Relaxed structures from a DFT study of the C49 ZrSi2(001) / 7.3 O atoms per nm² / C49 ZrSi2(001) junction

They can include metastable forms and reference structures, such as a clean host or a free molecule. Learned potentials proposed many of the starting structures, and made any amorphous part.

The stack (O6Si86Zr43), relaxed in r2SCAN under constraints:
135
Lattice="9.2654 0 0 2.6603 8.8753 0 0 0 39" pbc="T T F"
Si 5.342 1.677 6.5
Zr 2.526 1.88 6.5
Si 8.811 1.96 6.5
Si 3.141 4.636 6.5
Zr 9.59 4.838 6.5
Si 6.609 4.919 6.5
Si 10.204 7.594 6.5
Zr 7.388 7.797 6.5
Si 4.408 7.877 6.5
Zr 0 0 8.333
Si 6.449 0.202 8.333
Si 10.044 2.878 8.333
Zr 7.064 2.958 8.333
Si 4.247 3.161 8.333
Si 7.842 5.836 8.333
Zr 4.862 5.917 8.333
Si 2.045 6.119 8.333
Si 5.64 8.795 8.333
Si 5.342 1.677 10.166
Zr 2.526 1.88 10.166
Si 8.811 1.96 10.166
Si 3.141 4.636 10.166
Zr 9.59 4.838 10.166
Si 6.609 4.919 10.166
Si 10.204 7.594 10.166
Zr 7.388 7.797 10.166
Si 4.408 7.877 10.166
Si 6.44 0.198 12.018
Si 10.041 2.879 11.995
Zr 7.059 2.969 12.018
Si 4.231 3.162 12.023
Si 7.834 5.828 12.005
Zr 4.864 5.922 12.026
Si 2.039 6.109 12.021
Si 5.633 8.791 12.004
Zr 2.671 8.87 12.018
Si 5.327 1.658 13.843
Si 8.787 1.952 13.806
Si 10.196 7.58 13.837
Zr 2.503 1.867 13.861
Si 3.135 4.636 13.855
Zr 9.563 4.825 13.853
Si 6.593 4.919 13.853
Zr 7.364 7.771 13.858
Si 4.416 7.865 13.852
Zr 9.25 0.014 15.603
Zr 7.056 2.924 15.616
Si 9.916 2.813 15.678
Si 7.769 5.782 15.706
Zr 4.844 5.926 15.738
Si 5.602 8.736 15.697
Si 6.435 0.204 15.755
Si 4.198 3.159 15.794
Si 1.989 6.122 15.778
Si 5.167 1.518 17.424
Si 2.988 4.555 17.426
Zr 2.359 1.831 17.51
Si 10.056 7.505 17.462
Zr 9.477 4.722 17.614
Zr 7.283 7.685 17.56
O 0.743 0.323 17.703
O 7.52 3.46 17.742
Si 6.423 4.756 17.848
Si 4.129 7.608 17.911
Zr 8.232 1.459 18.296
O 9.812 2.747 18.651
O 7.533 5.728 18.686
O 5.477 8.167 18.747
Si 4.516 4.598 19.199
Si 2.233 7.276 19.345
O 2.728 1.87 19.708
Si 5.848 1.665 19.753
Si 10.674 5.43 20.538
Si 3.858 2.772 20.597
Si 8.563 8.375 20.59
Zr 0.827 2.718 20.77
Zr 7.842 5.733 20.839
Zr 5.617 8.723 20.822
Si 0.132 0.07 20.915
Si 7.356 2.98 20.964
Si 5.067 6.005 20.987
Si 8.285 1.446 22.638
Zr 5.452 1.633 22.604
Si 2.561 1.782 22.637
Si 6.073 4.425 22.589
Zr 3.233 4.595 22.589
Si 9.579 4.708 22.6
Si 3.854 7.395 22.596
Zr 10.3 7.54 22.587
Si 7.37 7.702 22.602
Si 10.763 5.596 24.447
Si 3.731 2.663 24.458
Zr 10.007 2.733 24.481
Si 7.18 2.923 24.496
Zr 7.8 5.689 24.454
Si 4.965 5.891 24.483
Zr 5.596 8.644 24.462
Si 8.577 8.558 24.452
Si 2.765 8.845 24.493
Si 8.266 1.438 26.302
Zr 5.442 1.633 26.278
Si 2.479 1.729 26.299
Si 6.062 4.402 26.3
Zr 3.237 4.594 26.28
Si 9.533 4.682 26.301
Si 3.861 7.356 26.3
Zr 10.299 7.55 26.279
Si 7.337 7.643 26.298
Si 3.697 2.636 28.139
Zr 9.982 2.717 28.139
Si 7.166 2.919 28.139
Si 10.76 5.594 28.139
Zr 7.78 5.675 28.139
Si 4.964 5.877 28.139
Zr 5.579 8.633 28.139
Si 8.559 8.553 28.139
Si 2.762 8.836 28.139
Si 8.261 1.436 29.972
Zr 5.444 1.638 29.972
Si 2.464 1.719 29.972
Si 6.059 4.394 29.972
Zr 3.243 4.596 29.972
Si 9.528 4.677 29.972
Si 3.857 7.352 29.972
Si 7.326 7.635 29.972
Zr 10.306 7.555 29.972
Si 3.697 2.636 31.805
Zr 9.982 2.717 31.805
Si 7.166 2.919 31.805
Si 10.76 5.594 31.805
Zr 7.78 5.675 31.805
Si 4.964 5.877 31.805
Zr 5.579 8.633 31.805
Si 8.559 8.553 31.805
Si 2.762 8.836 31.805

The stack (O6Si86Zr43), relaxed in r2SCAN under constraints:
135
Lattice="9.2654 0 0 2.6603 8.8753 0 0 0 39" pbc="T T F"
Si 5.342 1.677 6.5
Zr 2.526 1.88 6.5
Si 8.811 1.96 6.5
Si 3.141 4.636 6.5
Zr 9.59 4.838 6.5
Si 6.609 4.919 6.5
Si 10.204 7.594 6.5
Zr 7.388 7.797 6.5
Si 4.408 7.877 6.5
Zr 0 0 8.333
Si 6.449 0.202 8.333
Si 10.044 2.878 8.333
Zr 7.064 2.958 8.333
Si 4.247 3.161 8.333
Si 7.842 5.836 8.333
Zr 4.862 5.917 8.333
Si 2.045 6.119 8.333
Si 5.64 8.795 8.333
Si 5.342 1.677 10.166
Zr 2.526 1.88 10.166
Si 8.811 1.96 10.166
Si 3.141 4.636 10.166
Zr 9.59 4.838 10.166
Si 6.609 4.919 10.166
Si 10.204 7.594 10.166
Zr 7.388 7.797 10.166
Si 4.408 7.877 10.166
Si 6.444 0.196 12.019
Si 10.035 2.88 12
Zr 7.063 2.968 12.023
Si 4.231 3.162 12.02
Si 7.846 5.838 12.003
Zr 4.868 5.919 12.02
Si 2.037 6.108 12.022
Si 5.637 8.794 12.005
Zr 2.666 8.871 12.015
Si 5.325 1.669 13.839
Si 8.792 1.947 13.823
Si 3.126 4.628 13.837
Si 6.607 4.932 13.843
Si 10.193 7.579 13.825
Si 4.413 7.859 13.845
Zr 2.492 1.865 13.853
Zr 9.564 4.817 13.862
Zr 7.368 7.784 13.854
Zr 7.042 2.965 15.622
Zr 2.663 8.864 15.615
Si 9.901 2.737 15.727
Si 7.776 5.823 15.701
Zr 4.87 5.9 15.698
Si 5.563 8.75 15.698
Si 6.439 0.23 15.757
Si 4.176 3.147 15.771
Si 2.004 6.12 15.761
Si 5.201 1.6 17.422
Si 2.989 4.54 17.385
Si 10.093 7.553 17.433
Zr 9.491 4.728 17.547
Zr 2.368 1.775 17.562
Zr 7.297 7.78 17.564
Si 4.256 7.705 17.684
O 7.542 3.569 17.757
Si 6.424 4.848 17.837
Zr 8.131 1.5 18.243
O 9.787 2.593 18.63
O 5.418 8.542 18.635
O 7.442 5.873 18.694
Si 4.501 4.734 19.165
Si 2.421 7.564 19.165
O 2.721 2.062 19.746
O 9.809 5.012 19.72
Si 5.837 1.834 19.776
Si 3.857 2.964 20.616
Si 8.599 8.528 20.582
Si 10.961 5.843 20.674
Zr 2.926 0.016 20.806
Zr 10.068 2.915 20.763
Zr 7.917 5.856 20.823
Si 0.11 0.228 20.918
Si 5.079 6.158 20.943
Si 7.328 3.135 21.006
Zr 5.441 1.793 22.618
Si 2.529 1.937 22.641
Si 6.083 4.608 22.585
Zr 3.246 4.751 22.633
Si 3.842 7.547 22.594
Si 7.362 7.852 22.584
Si 8.274 1.623 22.667
Si 9.608 4.877 22.653
Zr 10.279 7.726 22.655
Si 0.105 0.122 24.511
Si 3.705 2.796 24.479
Zr 10.001 2.888 24.507
Si 7.172 3.085 24.517
Si 10.763 5.763 24.487
Zr 7.792 5.851 24.478
Si 4.961 6.053 24.5
Si 8.543 8.709 24.47
Zr 5.586 8.801 24.476
Si 8.255 1.599 26.322
Zr 5.432 1.789 26.303
Si 2.466 1.876 26.326
Si 6.054 4.561 26.32
Zr 3.23 4.748 26.303
Si 9.521 4.84 26.326
Si 3.852 7.511 26.32
Zr 10.287 7.711 26.311
Si 7.32 7.798 26.322
Si 0.092 0.117 28.163
Si 3.687 2.792 28.163
Zr 9.972 2.873 28.163
Si 7.156 3.075 28.163
Zr 7.77 5.831 28.163
Si 10.75 5.751 28.163
Si 4.954 6.034 28.163
Si 8.549 8.709 28.163
Zr 5.569 8.79 28.163
Si 8.251 1.592 29.996
Zr 5.434 1.794 29.996
Si 2.454 1.875 29.996
Si 6.049 4.55 29.996
Zr 3.233 4.753 29.996
Si 9.518 4.833 29.996
Si 3.847 7.509 29.996
Zr 10.296 7.711 29.996
Si 7.316 7.792 29.996
Si 0.092 0.117 31.829
Si 3.687 2.792 31.829
Zr 9.972 2.873 31.829
Si 7.156 3.075 31.829
Zr 7.77 5.831 31.829
Si 10.75 5.751 31.829
Si 4.954 6.034 31.829
Si 8.549 8.709 31.829
Zr 5.569 8.79 31.829

The stack (O6Si86Zr43), relaxed in r2SCAN under constraints:
135
Lattice="9.2654 0 0 2.6603 8.8753 0 0 0 39" pbc="T T F"
Si 5.342 1.677 6.5
Zr 2.526 1.88 6.5
Si 8.811 1.96 6.5
Si 3.141 4.636 6.5
Zr 9.59 4.838 6.5
Si 6.609 4.919 6.5
Si 10.204 7.594 6.5
Zr 7.388 7.797 6.5
Si 4.408 7.877 6.5
Zr 0 0 8.333
Si 6.449 0.202 8.333
Si 10.044 2.878 8.333
Zr 7.064 2.958 8.333
Si 4.247 3.161 8.333
Si 7.842 5.836 8.333
Zr 4.862 5.917 8.333
Si 2.045 6.119 8.333
Si 5.64 8.795 8.333
Si 5.342 1.677 10.166
Zr 2.526 1.88 10.166
Si 8.811 1.96 10.166
Si 3.141 4.636 10.166
Zr 9.59 4.838 10.166
Si 6.609 4.919 10.166
Si 10.204 7.594 10.166
Zr 7.388 7.797 10.166
Si 4.408 7.877 10.166
Si 6.444 0.196 12.014
Si 10.043 2.882 11.998
Zr 7.064 2.967 12.023
Si 4.233 3.159 12.016
Si 7.841 5.835 12.002
Zr 4.867 5.917 12.022
Si 2.038 6.108 12.02
Si 5.628 8.791 12.011
Zr 2.67 8.871 12.016
Si 5.322 1.669 13.831
Si 8.811 1.947 13.823
Si 3.133 4.633 13.844
Si 6.598 4.932 13.843
Si 10.187 7.579 13.83
Zr 7.358 7.786 13.845
Zr 2.491 1.864 13.858
Zr 9.565 4.821 13.861
Si 4.4 7.85 13.857
Zr 7.051 2.963 15.597
Zr 11.916 8.863 15.646
Si 9.919 2.749 15.723
Si 4.216 3.133 15.746
Si 7.753 5.825 15.69
Zr 4.882 5.863 15.748
Si 5.546 8.736 15.709
Si 6.436 0.193 15.751
Si 2.021 6.088 15.763
Si 5.21 1.594 17.384
Si 2.978 4.518 17.394
Si 10.123 7.554 17.426
Zr 9.466 4.759 17.512
Zr 7.245 7.767 17.547
Zr 2.396 1.832 17.584
O 7.621 3.533 17.697
Si 4.134 7.866 17.684
Si 6.31 4.653 18.003
Zr 8.144 1.523 18.26
O 5.29 8.701 18.637
O 9.878 2.534 18.671
O 7.352 5.783 18.691
Si 3.724 5.974 19.041
Si 5.635 2.697 19.511
O 9.812 5.065 19.669
O 7.622 8.145 19.706
Si 10.704 8.073 19.741
Si 6.097 0.215 20.546
Si 3.521 2.861 20.519
Si 1.761 5.859 20.552
Zr 10.041 3.024 20.764
Zr 7.897 6.018 20.781
Zr 5.723 8.861 20.783
Si 5.117 6.154 20.932
Si 0.322 0.336 20.994
Si 7.352 3.267 20.966
Zr 5.477 1.918 22.54
Si 8.319 1.702 22.613
Si 2.567 1.98 22.557
Si 6.143 4.674 22.602
Zr 3.283 4.823 22.567
Si 9.637 4.999 22.595
Si 3.952 7.577 22.582
Zr 10.357 7.803 22.571
Si 7.476 7.949 22.604
Zr 2.982 0.014 24.438
Si 3.726 2.872 24.427
Zr 10.043 2.977 24.446
Si 10.82 5.852 24.433
Si 8.627 8.825 24.435
Si 0.153 0.212 24.478
Si 7.22 3.174 24.482
Zr 7.844 5.943 24.46
Si 5.02 6.127 24.471
Si 8.306 1.686 26.286
Zr 5.477 1.879 26.256
Si 2.506 1.963 26.281
Si 6.104 4.646 26.287
Zr 3.276 4.833 26.255
Si 9.581 4.926 26.281
Si 3.904 7.598 26.284
Zr 10.342 7.795 26.258
Si 7.383 7.893 26.282
Zr 2.958 0.002 28.121
Si 0.142 0.204 28.121
Si 3.737 2.88 28.121
Zr 10.022 2.96 28.121
Si 7.206 3.163 28.121
Si 10.8 5.838 28.121
Zr 7.82 5.919 28.121
Si 5.004 6.121 28.121
Si 8.599 8.796 28.121
Si 8.301 1.679 29.954
Zr 5.484 1.882 29.954
Si 2.504 1.962 29.954
Si 6.099 4.638 29.954
Zr 3.283 4.84 29.954
Si 9.568 4.921 29.954
Si 3.897 7.596 29.954
Zr 10.346 7.798 29.954
Si 7.366 7.879 29.954
Zr 2.958 0.002 31.787
Si 0.142 0.204 31.787
Si 3.737 2.88 31.787
Zr 10.022 2.96 31.787
Si 7.206 3.163 31.787
Si 10.8 5.838 31.787
Zr 7.82 5.919 31.787
Si 5.004 6.121 31.787
Si 8.599 8.796 31.787

The stack (O6Si86Zr43), relaxed in r2SCAN under constraints:
135
Lattice="9.2654 0 0 2.6603 8.8753 0 0 0 39" pbc="T T F"
Si 5.342 1.677 6.5
Zr 2.526 1.88 6.5
Si 8.811 1.96 6.5
Si 3.141 4.636 6.5
Zr 9.59 4.838 6.5
Si 6.609 4.919 6.5
Si 10.204 7.594 6.5
Zr 7.388 7.797 6.5
Si 4.408 7.877 6.5
Zr 0 0 8.333
Si 6.449 0.202 8.333
Si 10.044 2.878 8.333
Zr 7.064 2.958 8.333
Si 4.247 3.161 8.333
Si 7.842 5.836 8.333
Zr 4.862 5.917 8.333
Si 2.045 6.119 8.333
Si 5.64 8.795 8.333
Si 5.342 1.677 10.166
Zr 2.526 1.88 10.166
Si 8.811 1.96 10.166
Si 3.141 4.636 10.166
Zr 9.59 4.838 10.166
Si 6.609 4.919 10.166
Si 10.204 7.594 10.166
Zr 7.388 7.797 10.166
Si 4.408 7.877 10.166
Si 6.443 0.197 12.014
Si 10.039 2.875 11.999
Zr 7.059 2.966 12.016
Si 4.235 3.157 12.018
Si 7.838 5.828 12.006
Zr 4.866 5.923 12.026
Si 2.042 6.101 12.021
Si 5.637 8.797 12.001
Zr 2.666 8.872 12.028
Si 5.324 1.668 13.813
Si 8.792 1.953 13.825
Si 10.193 7.568 13.839
Zr 7.37 7.776 13.839
Si 4.415 7.869 13.847
Zr 2.501 1.864 13.854
Si 3.131 4.625 13.855
Zr 9.565 4.811 13.859
Si 6.595 4.925 13.852
Zr 7.051 2.951 15.62
Zr 11.919 8.859 15.621
Si 6.46 0.185 15.719
Si 9.864 2.785 15.733
Si 7.777 5.772 15.701
Zr 4.84 5.94 15.722
Si 5.633 8.75 15.666
Si 4.233 3.113 15.754
Si 2.018 6.051 15.8
Si 5.259 1.55 17.412
Si 3.037 4.478 17.417
Si 10.048 7.487 17.373
Zr 2.4 1.779 17.505
Zr 7.324 7.701 17.545
Zr 9.451 4.725 17.571
O 0.732 0.289 17.738
Si 6.398 4.803 17.686
Si 4.247 7.672 17.839
Zr 8.186 1.405 18.286
O 7.565 5.661 18.634
O 9.661 2.793 18.654
O 5.537 8.323 18.686
O 3.344 6.953 19.011
Si 5.761 3.057 19.133
Si 3.524 5.348 19.575
O 2.724 1.972 19.69
Si 10.373 7.896 19.734
Si 8.382 8.743 20.547
Si 3.877 2.84 20.604
Si 10.581 5.549 20.561
Zr 10.057 2.766 20.757
Zr 7.835 5.814 20.795
Zr 5.633 8.829 20.809
Si 7.313 3.001 20.889
Si 0.139 0.156 20.965
Si 5.18 6.056 21.05
Zr 3.231 4.705 22.519
Si 8.282 1.504 22.645
Zr 5.456 1.707 22.615
Si 2.548 1.867 22.631
Si 6.101 4.46 22.594
Si 9.571 4.763 22.573
Si 3.904 7.475 22.585
Zr 10.305 7.614 22.58
Si 7.397 7.759 22.577
Si 3.725 2.737 24.45
Si 10.765 5.668 24.426
Zr 7.801 5.763 24.444
Si 8.574 8.643 24.441
Si 0.114 0.056 24.49
Zr 10.007 2.81 24.47
Si 7.182 3 24.489
Si 4.982 5.955 24.483
Zr 5.607 8.729 24.455
Si 8.273 1.514 26.296
Zr 5.445 1.707 26.273
Si 2.484 1.803 26.293
Si 6.067 4.481 26.292
Zr 3.241 4.672 26.265
Si 9.544 4.762 26.288
Si 3.872 7.432 26.292
Zr 10.308 7.626 26.264
Si 7.347 7.719 26.287
Si 0.11 0.039 28.129
Si 3.705 2.714 28.129
Zr 9.99 2.794 28.129
Si 7.174 2.997 28.129
Si 10.769 5.672 28.129
Zr 7.789 5.753 28.129
Si 4.972 5.955 28.129
Si 8.567 8.631 28.129
Zr 5.587 8.711 28.129
Si 8.269 1.513 29.962
Zr 5.453 1.716 29.962
Si 2.472 1.797 29.962
Si 6.067 4.472 29.962
Zr 3.251 4.674 29.962
Si 9.536 4.755 29.962
Si 3.866 7.43 29.962
Zr 10.315 7.633 29.962
Si 7.334 7.713 29.962
Si 0.11 0.039 31.795
Si 3.705 2.714 31.795
Zr 9.99 2.794 31.795
Si 7.174 2.997 31.795
Si 10.769 5.672 31.795
Zr 7.789 5.753 31.795
Si 4.972 5.955 31.795
Si 8.567 8.631 31.795
Zr 5.587 8.711 31.795

The stack (O6Si86Zr43), relaxed in r2SCAN under constraints:
135
Lattice="9.2654 0 0 2.6603 8.8753 0 0 0 39" pbc="T T F"
Si 5.342 1.677 6.5
Zr 2.526 1.88 6.5
Si 8.811 1.96 6.5
Si 3.141 4.636 6.5
Zr 9.59 4.838 6.5
Si 6.609 4.919 6.5
Si 10.204 7.594 6.5
Zr 7.388 7.797 6.5
Si 4.408 7.877 6.5
Zr 0 0 8.333
Si 6.449 0.202 8.333
Si 10.044 2.878 8.333
Zr 7.064 2.958 8.333
Si 4.247 3.161 8.333
Si 7.842 5.836 8.333
Zr 4.862 5.917 8.333
Si 2.045 6.119 8.333
Si 5.64 8.795 8.333
Si 5.342 1.677 10.166
Zr 2.526 1.88 10.166
Si 8.811 1.96 10.166
Si 3.141 4.636 10.166
Zr 9.59 4.838 10.166
Si 6.609 4.919 10.166
Si 10.204 7.594 10.166
Zr 7.388 7.797 10.166
Si 4.408 7.877 10.166
Si 6.443 0.194 12.01
Si 10.042 2.88 11.999
Zr 7.069 2.971 12.018
Si 4.241 3.156 12.007
Si 7.847 5.841 12.006
Zr 4.87 5.92 12.024
Si 2.038 6.104 12.015
Si 5.633 8.794 12.006
Zr 2.665 8.866 12.015
Si 5.325 1.678 13.829
Zr 2.495 1.862 13.847
Si 8.817 1.941 13.825
Si 3.132 4.617 13.85
Zr 9.567 4.811 13.877
Si 6.628 4.946 13.853
Si 10.181 7.578 13.856
Zr 7.361 7.796 13.862
Si 4.406 7.875 13.853
Zr 7.073 2.967 15.591
Zr 2.661 8.847 15.65
Si 6.432 0.202 15.747
Si 4.259 3.106 15.682
Zr 4.878 5.917 15.659
Si 7.81 5.873 15.725
Si 2.03 6.101 15.716
Si 5.551 8.769 15.725
Si 9.92 2.705 15.754
Si 3.094 4.585 17.389
Si 5.283 1.625 17.483
Zr 9.59 4.713 17.544
Si 10.091 7.578 17.462
Zr 2.479 1.868 17.613
Zr 7.202 7.824 17.608
O 7.622 3.696 17.681
Si 4.11 7.817 17.74
Si 6.332 4.841 17.793
Zr 8.184 1.643 18.261
O 9.961 2.619 18.681
O 5.28 8.662 18.686
O 7.037 5.967 18.805
Si 4.777 3.466 18.967
Si 3.362 6.081 19.223
O 9.494 5.009 19.758
Si 10.218 8.135 19.817
O 7.761 2.737 20.046
Si 10.699 5.847 20.632
Si 3.306 2.7 20.729
Si 8.126 8.788 20.673
Si 6.303 3.039 20.767
Zr 9.776 2.944 20.865
Zr 7.585 5.883 20.87
Zr 5.38 8.84 20.896
Si 9.245 0.257 21.079
Si 4.828 6.099 21.072
Si 2.216 1.88 22.729
Si 5.87 4.533 22.675
Zr 2.965 4.733 22.689
Si 9.3 4.869 22.706
Si 3.627 7.497 22.689
Zr 10.032 7.689 22.679
Si 7.132 7.817 22.677
Si 8.023 1.567 22.799
Zr 5.154 1.735 22.754
Si 10.499 5.744 24.538
Si 9.083 0.123 24.571
Si 3.414 2.778 24.564
Zr 9.732 2.876 24.581
Si 6.893 3.078 24.588
Zr 7.516 5.828 24.561
Si 4.69 6.019 24.582
Si 8.293 8.679 24.567
Zr 5.322 8.78 24.564
Si 7.993 1.571 26.415
Zr 5.164 1.771 26.391
Si 2.196 1.858 26.41
Si 5.782 4.534 26.403
Zr 2.954 4.729 26.386
Si 9.263 4.83 26.403
Si 3.592 7.485 26.411
Zr 10.028 7.684 26.384
Si 7.055 7.771 26.407
Si 9.09 0.096 28.246
Si 3.42 2.772 28.246
Zr 9.705 2.852 28.246
Si 6.888 3.055 28.246
Si 10.483 5.73 28.246
Zr 7.503 5.811 28.246
Si 4.687 6.013 28.246
Si 8.282 8.689 28.246
Zr 5.301 8.769 28.246
Si 7.984 1.571 30.08
Zr 5.167 1.774 30.08
Si 2.187 1.854 30.08
Si 5.782 4.53 30.08
Zr 2.965 4.732 30.08
Si 9.251 4.813 30.08
Si 3.58 7.488 30.08
Zr 10.029 7.691 30.08
Si 7.049 7.771 30.08
Si 9.09 0.096 31.913
Si 3.42 2.772 31.913
Zr 9.705 2.852 31.913
Si 6.888 3.055 31.913
Si 10.483 5.73 31.913
Zr 7.503 5.811 31.913
Si 4.687 6.013 31.913
Si 8.282 8.689 31.913
Zr 5.301 8.769 31.913

The stack (O6Si86Zr43), relaxed in r2SCAN under constraints:
135
Lattice="9.2654 0 0 2.6603 8.8753 0 0 0 39" pbc="T T F"
Si 5.342 1.677 6.5
Zr 2.526 1.88 6.5
Si 8.811 1.96 6.5
Si 3.141 4.636 6.5
Zr 9.59 4.838 6.5
Si 6.609 4.919 6.5
Si 10.204 7.594 6.5
Zr 7.388 7.797 6.5
Si 4.408 7.877 6.5
Zr 0 0 8.333
Si 6.449 0.202 8.333
Si 10.044 2.878 8.333
Zr 7.064 2.958 8.333
Si 4.247 3.161 8.333
Si 7.842 5.836 8.333
Zr 4.862 5.917 8.333
Si 2.045 6.119 8.333
Si 5.64 8.795 8.333
Si 5.342 1.677 10.166
Zr 2.526 1.88 10.166
Si 8.811 1.96 10.166
Si 3.141 4.636 10.166
Zr 9.59 4.838 10.166
Si 6.609 4.919 10.166
Si 10.204 7.594 10.166
Zr 7.388 7.797 10.166
Si 4.408 7.877 10.166
Zr 0.01 0.004 12.044
Si 6.442 0.189 12.023
Si 10.037 2.87 11.998
Zr 7.072 2.954 12.021
Si 4.238 3.152 12.023
Si 7.823 5.843 11.999
Zr 4.858 5.927 12.016
Si 2.036 6.12 12.016
Si 5.636 8.781 12.006
Si 5.327 1.659 13.833
Si 3.138 4.62 13.836
Zr 9.57 4.842 13.827
Si 6.574 4.907 13.814
Si 10.203 7.595 13.838
Zr 2.508 1.844 13.856
Si 8.815 1.964 13.871
Zr 7.36 7.787 13.886
Si 4.437 7.874 13.875
Si 10.07 2.944 15.592
Zr 7.014 2.968 15.612
Si 7.735 5.739 15.674
Zr 4.87 5.876 15.677
Zr 11.916 8.853 15.702
Si 6.425 0.196 15.801
Si 4.235 3.135 15.771
Si 2.028 6.104 15.766
Si 5.538 8.718 15.78
Si 5.125 1.496 17.443
Si 3.005 4.501 17.405
Si 10.063 7.453 17.382
Zr 9.434 4.749 17.529
O 9.391 0.929 17.608
Zr 2.253 1.793 17.56
Zr 7.353 7.588 17.594
O 7.75 3.161 17.672
O 5.42 6.404 17.798
Zr 6.011 4.342 18.35
Si 8.522 1.935 18.597
O 7.721 5.583 18.669
O 9.881 2.948 18.791
Si 4.583 7.504 18.789
Si 2.286 7.55 19.161
Si 6.269 1.717 19.605
O 2.869 1.98 19.708
Si 3.556 5.008 19.716
Si 4.112 2.852 20.499
Si 10.691 5.737 20.5
Si 8.539 8.462 20.477
Zr 3.046 0.005 20.809
Zr 7.926 5.815 20.778
Si 0.271 0.215 20.862
Zr 0.98 2.883 20.881
Si 5.204 6.151 20.895
Si 7.44 3.193 20.991
Zr 5.605 1.751 22.514
Zr 3.347 4.77 22.549
Zr 10.405 7.701 22.537
Si 8.431 1.577 22.637
Si 2.712 1.947 22.645
Si 6.201 4.546 22.644
Si 9.702 4.871 22.597
Si 3.974 7.562 22.598
Si 7.479 7.837 22.558
Si 3.885 2.824 24.439
Zr 7.915 5.838 24.446
Si 10.895 5.769 24.426
Si 8.686 8.698 24.413
Zr 5.726 8.8 24.441
Si 0.232 0.118 24.466
Zr 0.864 2.88 24.46
Si 7.294 3.081 24.47
Si 5.081 6.046 24.461
Zr 3.355 4.747 26.248
Si 8.39 1.585 26.296
Zr 5.565 1.782 26.254
Si 2.61 1.885 26.28
Si 6.186 4.549 26.292
Si 9.662 4.845 26.28
Si 3.982 7.51 26.291
Zr 10.422 7.701 26.253
Si 7.46 7.792 26.278
Si 0.223 0.113 28.119
Si 3.818 2.788 28.119
Zr 10.103 2.869 28.119
Si 7.287 3.071 28.119
Si 10.882 5.747 28.119
Zr 7.901 5.827 28.119
Si 5.085 6.03 28.119
Si 8.68 8.705 28.119
Zr 5.7 8.786 28.119
Si 8.382 1.588 29.953
Zr 5.565 1.79 29.953
Si 2.585 1.871 29.953
Si 6.18 4.546 29.953
Zr 3.364 4.749 29.953
Si 9.649 4.829 29.953
Si 3.978 7.505 29.953
Zr 10.427 7.707 29.953
Si 7.447 7.788 29.953
Si 0.223 0.113 31.786
Si 3.818 2.788 31.786
Zr 10.103 2.869 31.786
Si 7.287 3.071 31.786
Si 10.882 5.747 31.786
Zr 7.901 5.827 31.786
Si 5.085 6.03 31.786
Si 8.68 8.705 31.786
Zr 5.7 8.786 31.786
